Relaxed structures: Ca2Pd2Cu

The outermost plane of Ca on both faces of a (100) film of Ca2Pd2Cu was replaced by Mg, Sr or Ba. The film has 15 atoms in its cell. They relaxed, at the in-plane lattice that an earlier step gave it.

A (100) film of Ca2Pd2Cu, about 7 Å thick (on the ordered crystal's own axes), relaxed in PBEsol:
15
Lattice="5.4977 0 0 -2.7488 7.6272 0 0 0 19.3153" pbc="T T F"
Ca 2.765 3.104 6.505
Pd 0.021 2.153 6.714
Cu 4.201 0.057 7.376
Ca -0.022 4.729 7.995
Pd 2.678 5.685 8.058
Ca 1.392 0.676 8.777
Pd 4.078 1.987 8.935
Cu 2.528 3.814 9.658
Pd -1.419 5.64 10.38
Ca 1.392 6.951 10.538
Pd 2.678 1.942 11.257
Ca -0.022 2.899 11.32
Cu -1.297 7.57 11.939
Pd 0.021 5.474 12.601
Ca 2.765 4.523 12.81

A (100) film of Ca2Pd2Cu, about 7 Å thick (on the ordered crystal's own axes), relaxed in r2SCAN:
15
Lattice="5.4977 0 0 -2.7488 7.6272 0 0 0 19.3153" pbc="T T F"
Ca 2.763 3.131 6.418
Pd 0.004 2.147 6.631
Cu 4.194 0.037 7.308
Ca -0.025 4.719 7.984
Pd 2.679 5.693 8.059
Ca 1.387 0.683 8.738
Pd 4.08 1.951 8.894
Cu 2.593 3.814 9.658
Pd -1.418 5.676 10.421
Ca 1.387 6.945 10.577
Pd 2.679 1.935 11.256
Ca -0.025 2.908 11.331
Cu -1.304 7.59 12.008
Pd 0.004 5.48 12.685
Ca 2.763 4.496 12.898

A (100) film of Ca2Pd2Cu, about 7 Å thick (on the ordered crystal's own axes), with Mg for the outermost Ca, relaxed in PBEsol:
15
Lattice="5.4977 0 0 -2.7488 7.6272 0 0 0 19.3053" pbc="T T F"
Pd 0.069 2.197 6.784
Mg 2.737 3.038 6.909
Cu 4.227 0.121 7.45
Ca -0.04 4.761 7.846
Pd 2.652 5.657 8.019
Ca 1.412 0.689 8.802
Pd 4.11 2.063 8.999
Cu 2.425 3.814 9.653
Pd -1.388 5.564 10.307
Ca 1.412 6.938 10.504
Pd 2.652 1.97 11.287
Ca -0.04 2.866 11.459
Cu -1.271 7.506 11.855
Mg 2.737 4.59 12.396
Pd 0.069 5.43 12.521

A (100) film of Ca2Pd2Cu, about 7 Å thick (on the ordered crystal's own axes), with Mg for the outermost Ca, relaxed in r2SCAN:
15
Lattice="5.4977 0 0 -2.7488 7.6272 0 0 0 19.3053" pbc="T T F"
Pd 0.054 2.186 6.713
Mg 2.741 3.041 6.866
Cu 4.208 0.094 7.369
Ca -0.043 4.744 7.842
Pd 2.652 5.657 8.009
Ca 1.401 0.689 8.772
Pd 4.104 2.004 8.959
Cu 2.519 3.814 9.653
Pd -1.393 5.623 10.346
Ca 1.401 6.938 10.534
Pd 2.652 1.97 11.296
Ca -0.043 2.884 11.463
Cu -1.289 7.533 11.937
Mg 2.741 4.587 12.439
Pd 0.054 5.441 12.592

A (100) film of Ca2Pd2Cu, about 7 Å thick (on the ordered crystal's own axes), with Sr for the outermost Ca, relaxed in PBEsol:
15
Lattice="5.4977 0 0 -2.7488 7.6272 0 0 0 19.3053" pbc="T T F"
Sr 2.76 3.159 6.245
Pd 0.004 2.131 6.68
Cu 4.194 0.042 7.348
Ca -0.022 4.71 8.039
Pd 2.682 5.706 8.077
Ca 1.401 0.675 8.753
Pd 4.08 1.974 8.908
Cu 2.555 3.814 9.653
Pd -1.418 5.654 10.397
Ca 1.401 6.952 10.552
Pd 2.682 1.922 11.229
Ca -0.022 2.917 11.267
Cu -1.304 7.586 11.958
Pd 0.004 5.496 12.625
Sr 2.76 4.468 13.06

A (100) film of Ca2Pd2Cu, about 7 Å thick (on the ordered crystal's own axes), with Sr for the outermost Ca, relaxed in r2SCAN:
15
Lattice="5.4977 0 0 -2.7488 7.6272 0 0 0 19.3053" pbc="T T F"
Sr 2.754 3.209 6.136
Pd -0.016 2.131 6.594
Cu 4.191 0.024 7.275
Ca -0.026 4.7 8.029
Pd 2.679 5.718 8.084
Ca 1.401 0.684 8.707
Pd 4.086 1.94 8.868
Cu 2.617 3.814 9.653
Pd -1.412 5.687 10.437
Ca 1.401 6.943 10.598
Pd 2.679 1.909 11.221
Ca -0.026 2.927 11.276
Cu -1.307 7.603 12.03
Pd -0.016 5.497 12.711
Sr 2.754 4.418 13.17

A (100) film of Ca2Pd2Cu, about 7 Å thick (on the ordered crystal's own axes), with Ba for the outermost Ca, relaxed in PBEsol:
15
Lattice="5.4977 0 0 -2.7488 7.6272 0 0 0 19.3053" pbc="T T F"
Ba 2.745 3.158 6.067
Pd -0.004 2.153 6.675
Cu 4.217 0.039 7.365
Ca -0.023 4.72 8.053
Pd 2.694 5.689 8.059
Ca 1.408 0.675 8.762
Pd 4.074 1.977 8.915
Cu 2.532 3.814 9.653
Pd -1.423 5.65 10.39
Ca 1.408 6.953 10.543
Pd 2.694 1.938 11.246
Ca -0.023 2.907 11.252
Cu -1.28 7.588 11.941
Pd -0.004 5.474 12.63
Ba 2.745 4.469 13.239

A (100) film of Ca2Pd2Cu, about 7 Å thick (on the ordered crystal's own axes), with Ba for the outermost Ca, relaxed in r2SCAN:
15
Lattice="5.4977 0 0 -2.7488 7.6272 0 0 0 19.3053" pbc="T T F"
Ba 2.741 3.23 5.923
Pd -0.033 2.155 6.584
Cu 4.211 0.025 7.286
Ca -0.025 4.705 8.046
Pd 2.689 5.71 8.072
Ca 1.408 0.687 8.708
Pd 4.087 1.94 8.878
Cu 2.599 3.814 9.653
Pd -1.411 5.687 10.428
Ca 1.408 6.94 10.598
Pd 2.689 1.918 11.233
Ca -0.025 2.922 11.26
Cu -1.286 7.602 12.02
Pd -0.033 5.472 12.722
Ba 2.741 4.397 13.383
